Relaxed structures: Pm-3m KTaO3(110) on Pnma LaGaO3(100)

2 cells of KTaO3(110) on 1 of LaGaO3(100), with [1-10] along [001]; the film is strained by −2.1% and −2.4% in the plane and +1.6% along its normal. The learned potential PET-MAD placed the film on the substrate, for up to three pairs of terminations. DFT then relaxed up to 6 Å on each side of the interface, with the rest of the substrate held and the rest of the film rigid, and the same atoms of each slab alone.

The interface (14 Ga, 14 K, 14 La, 84 O and 14 Ta atoms), relaxed in r2SCAN+rVV10:
140
Lattice="5.5103 0 0 0 7.7711 0 0 0 51.84" pbc="T T F"
O 1.032 3.967 6.54
O 1.028 7.688 6.54
La 0.16 1.944 7.387
O 3.164 5.83 7.392
O 2.596 1.939 7.568
Ga 2.615 3.963 7.581
La 0.061 5.83 7.603
Ga 2.613 7.696 7.581
O 4.293 0.219 8.642
O 4.291 3.667 8.638
O 1.589 4.148 9.175
O 1.587 7.505 9.173
La 2.841 1.942 10.096
O 0.347 1.943 10.237
O 5.153 5.828 10.246
Ga 5.508 3.898 10.256
Ga 5.508 7.759 10.256
La 2.749 5.828 10.45
O 4.005 0.286 11.5
O 4.006 3.598 11.5
O 1.233 4.173 11.802
O 1.233 7.484 11.802
La 5.482 1.943 12.906
Ga 2.755 0 13.028
Ga 2.755 3.886 13.028
O 3.137 5.828 12.978
O 2.374 1.943 13.077
La 0.028 5.828 13.149
O 4.277 0.287 14.254
O 4.277 3.599 14.254
O 1.522 4.173 14.547
O 1.522 7.484 14.547
La 2.784 1.943 15.651
O 5.129 5.828 15.723
Ga 0 0 15.773
O 0.382 1.943 15.823
Ga 0 3.886 15.773
La 2.727 5.828 15.895
O 3.988 0.287 16.999
O 3.988 3.599 16.999
O 1.233 4.173 17.292
O 1.233 7.484 17.292
La 5.482 1.943 18.397
Ga 2.755 0 18.518
Ga 2.755 3.886 18.518
O 3.137 5.828 18.469
O 2.374 1.943 18.568
La 0.028 5.828 18.64
O 4.252 0.281 19.77
O 4.251 3.604 19.771
O 1.502 4.173 20.005
O 1.503 7.484 20.006
Ga 0.013 0.01 21.242
La 2.797 1.942 21.204
Ga 0.013 3.876 21.242
O 5.152 5.829 21.235
O 0.377 1.943 21.304
La 2.728 5.828 21.359
O 4.077 0.253 22.551
O 4.079 3.63 22.554
O 1.283 4.157 22.713
O 1.281 7.497 22.714
La 0.012 1.944 23.879
O 2.42 1.943 23.864
O 3.072 5.828 23.892
Ga 2.745 0.014 24.024
Ga 2.745 3.871 24.025
La 5.488 5.828 23.956
O 4.226 0.152 25.303
O 4.225 3.731 25.305
O 1.345 4.01 25.391
O 1.347 7.644 25.393
K 2.76 1.941 26.734
O 5.371 5.827 26.708
Ta 0.003 0.003 26.8
O 0.105 1.942 26.762
Ta 0.002 3.881 26.8
K 2.75 5.827 26.75
O 4.116 0.025 28.216
O 1.357 3.929 28.24
O 4.116 3.857 28.217
O 1.357 7.725 28.241
O 2.722 1.941 29.642
Ta 2.75 -0.001 29.652
K 5.503 1.942 29.659
Ta 2.75 3.886 29.652
O 2.773 5.827 29.658
K 5.502 5.827 29.663
O 4.128 0.007 31.081
O 1.373 3.888 31.087
O 4.127 3.875 31.081
O 1.374 7.765 31.087
K 2.75 1.941 32.512
O 5.505 1.941 32.512
Ta 5.505 3.884 32.512
K 2.75 5.827 32.512
O 5.505 5.827 32.512
Ta 5.505 7.769 32.512
O 1.372 3.884 33.942
O 4.127 3.884 33.942
O 1.372 7.769 33.942
O 4.127 7.769 33.942
O 2.75 1.941 35.372
K 5.505 1.941 35.372
Ta 2.75 3.884 35.372
O 2.75 5.827 35.372
K 5.505 5.827 35.372
Ta 2.75 7.769 35.372
O 1.372 3.884 36.803
O 4.127 3.884 36.803
O 1.372 7.769 36.803
O 4.127 7.769 36.803
K 2.75 1.941 38.233
O 5.505 1.941 38.233
Ta 5.505 3.884 38.233
K 2.75 5.827 38.233
O 5.505 5.827 38.233
Ta 5.505 7.769 38.233
O 1.372 3.884 39.663
O 4.127 3.884 39.663
O 1.372 7.769 39.663
O 4.127 7.769 39.663
O 2.719 1.942 41.04
K 5.504 1.942 41.048
O 2.719 5.828 41.04
K 5.504 5.827 41.048
Ta 2.801 0.002 41.097
Ta 2.801 3.888 41.097
O 1.252 3.884 42.426
O 1.252 7.769 42.426
O 3.896 3.883 42.66
O 3.896 7.769 42.66
Ta 0.089 0 43.841
Ta 0.089 3.886 43.841
O 5.229 1.942 43.977
O 5.229 5.828 43.977
K 2.701 1.941 44.688
K 2.701 5.826 44.688
O 1.146 3.883 45.301
O 1.146 7.769 45.301

The strained slab of Pm-3m KTaO3(110) alone (14 K, 42 O and 14 Ta atoms), relaxed in r2SCAN+rVV10:
70
Lattice="5.5103 0 0 0 7.7711 0 0 0 33.6" pbc="T T F"
K 2.742 1.94 6.672
O 1.168 0.012 7.015
O 1.166 3.868 7.013
K 2.641 5.826 8.113
O 5.062 1.94 8.215
O 5.23 5.826 8.303
Ta 0.075 0.029 8.454
Ta 0.075 3.85 8.453
O 3.939 3.912 9.727
O 3.938 7.739 9.727
O 1.242 0.034 9.865
O 1.243 3.846 9.864
Ta 2.776 0.003 11.233
Ta 2.776 3.877 11.233
O 2.642 5.825 11.238
O 2.694 1.94 11.293
K 5.471 1.94 11.274
K 5.468 5.825 11.251
O 4.105 3.896 12.645
O 4.106 7.755 12.645
O 1.329 3.882 12.672
O 1.329 7.769 12.672
K 2.748 1.94 14.096
O 5.503 1.94 14.096
Ta 5.503 3.882 14.096
K 2.748 5.825 14.096
O 5.503 5.825 14.096
Ta 5.503 7.768 14.096
O 1.37 3.882 15.526
O 4.125 3.882 15.526
O 1.37 7.768 15.526
O 4.125 7.768 15.526
O 2.748 1.94 16.956
K 5.503 1.94 16.956
Ta 2.748 3.882 16.956
O 2.748 5.825 16.956
K 5.503 5.825 16.956
Ta 2.748 7.768 16.956
O 1.37 3.882 18.386
O 4.125 3.882 18.386
O 1.37 7.768 18.386
O 4.125 7.768 18.386
K 2.748 1.94 19.816
O 5.503 1.94 19.816
Ta 5.503 3.882 19.816
K 2.748 5.825 19.816
O 5.503 5.825 19.816
Ta 5.503 7.768 19.816
O 1.37 3.882 21.246
O 4.125 3.882 21.246
O 1.37 7.768 21.246
O 4.125 7.768 21.246
O 2.718 1.941 22.623
K 5.502 1.94 22.632
O 2.718 5.827 22.623
K 5.502 5.826 22.632
Ta 2.8 0.001 22.681
Ta 2.8 3.886 22.681
O 1.251 3.882 24.01
O 1.251 7.768 24.01
O 3.894 3.882 24.244
O 3.894 7.768 24.244
Ta 0.087 3.885 25.425
Ta 0.087 7.77 25.425
O 5.227 1.941 25.561
O 5.227 5.827 25.561
K 2.7 1.939 26.272
K 2.7 5.825 26.272
O 1.144 3.882 26.885
O 1.144 7.767 26.885

The interface (14 Ga, 14 K, 14 La, 84 O and 14 Ta atoms), relaxed in r2SCAN+rVV10:
140
Lattice="5.5103 0 0 0 7.7711 0 0 0 51.84" pbc="T T F"
O 4.745 7.749 6.516
O 1.026 3.901 6.562
La 0.128 1.846 7.545
O 2.537 1.768 7.47
O 2.949 5.832 7.509
Ga 3.117 7.728 7.498
Ga 2.582 3.889 7.582
La 0.034 5.755 7.599
O 4.255 3.638 8.527
O 1.3 7.517 8.898
O 4.018 0.18 9.12
O 1.591 4.049 9.211
La 2.779 1.924 10.204
O 5.134 5.769 10.242
O 0.307 1.94 10.295
Ga 0.008 3.883 10.325
Ga 5.49 7.729 10.314
La 2.716 5.895 10.358
O 3.98 3.593 11.496
O 4.046 0.281 11.645
O 1.233 4.173 11.824
O 1.233 7.484 11.824
La 5.482 1.943 12.929
O 3.137 5.828 13.001
Ga 2.755 0 13.05
O 2.374 1.943 13.1
Ga 2.755 3.886 13.05
La 0.028 5.828 13.172
O 4.277 0.287 14.276
O 4.277 3.599 14.276
O 1.522 4.173 14.57
O 1.522 7.484 14.57
La 2.784 1.943 15.674
O 5.129 5.828 15.746
Ga 0 0 15.796
O 0.382 1.943 15.846
Ga 0 3.886 15.796
La 2.727 5.828 15.918
O 3.988 0.287 17.022
O 3.988 3.599 17.022
O 1.233 4.173 17.315
O 1.233 7.484 17.315
La 5.482 1.943 18.419
Ga 2.755 0 18.541
Ga 2.755 3.886 18.541
O 3.137 5.828 18.491
O 2.374 1.943 18.591
La 0.028 5.828 18.663
O 4.252 0.281 19.793
O 4.253 3.604 19.792
O 1.503 4.172 20.03
O 1.502 7.484 20.029
La 2.796 1.942 21.226
Ga 0.012 0.01 21.265
O 0.376 1.944 21.328
Ga 0.012 3.877 21.265
O 5.152 5.829 21.257
La 2.727 5.828 21.383
O 4.076 0.254 22.576
O 4.072 3.631 22.572
O 1.277 4.157 22.741
O 1.28 7.5 22.736
La 0.013 1.945 23.9
O 2.42 1.944 23.889
O 3.07 5.829 23.913
Ga 2.745 0.015 24.048
Ga 2.745 3.872 24.048
La 5.488 5.83 23.981
O 4.225 0.151 25.327
O 4.228 3.736 25.324
O 1.348 4.012 25.418
O 1.345 7.645 25.415
O 5.372 5.829 26.733
Ta 0.002 0.004 26.823
O 0.103 1.943 26.782
K 2.76 1.942 26.755
Ta 0.003 3.882 26.823
K 2.75 5.83 26.774
O 4.116 0.028 28.24
O 4.115 3.859 28.238
O 1.355 3.929 28.265
O 1.357 7.729 28.263
Ta 2.75 0 29.675
O 2.722 1.943 29.667
K 5.504 1.944 29.683
Ta 2.75 3.886 29.675
O 2.772 5.829 29.679
K 5.501 5.828 29.686
O 4.127 0.008 31.104
O 1.373 3.89 31.111
O 4.128 3.878 31.104
O 1.373 7.767 31.11
Ta 5.505 0 32.535
K 2.75 1.943 32.535
O 5.505 1.943 32.535
Ta 5.505 3.886 32.535
K 2.75 5.829 32.535
O 5.505 5.829 32.535
O 1.372 0 33.965
O 4.127 0 33.965
O 1.372 3.886 33.965
O 4.127 3.886 33.965
Ta 2.75 0 35.395
O 2.75 1.943 35.395
K 5.505 1.943 35.395
Ta 2.75 3.886 35.395
O 2.75 5.829 35.395
K 5.505 5.829 35.395
O 1.372 0 36.825
O 4.127 0 36.825
O 1.372 3.886 36.825
O 4.127 3.886 36.825
Ta 5.505 0 38.255
K 2.75 1.943 38.255
O 5.505 1.943 38.255
Ta 5.505 3.886 38.255
K 2.75 5.829 38.255
O 5.505 5.829 38.255
O 1.372 0 39.686
O 4.127 0 39.686
O 1.372 3.886 39.686
O 4.127 3.886 39.686
Ta 2.801 0.004 41.12
O 2.72 1.944 41.062
K 5.504 1.944 41.071
Ta 2.801 3.89 41.12
O 2.72 5.83 41.062
K 5.504 5.829 41.071
O 1.252 0 42.45
O 1.252 3.886 42.45
O 3.896 0 42.683
O 3.896 3.885 42.683
Ta 0.089 0.002 43.864
Ta 0.089 3.888 43.864
O 5.229 1.944 44
O 5.229 5.83 44
K 2.702 1.943 44.711
K 2.702 5.828 44.711
O 1.146 0 45.324
O 1.146 3.885 45.324
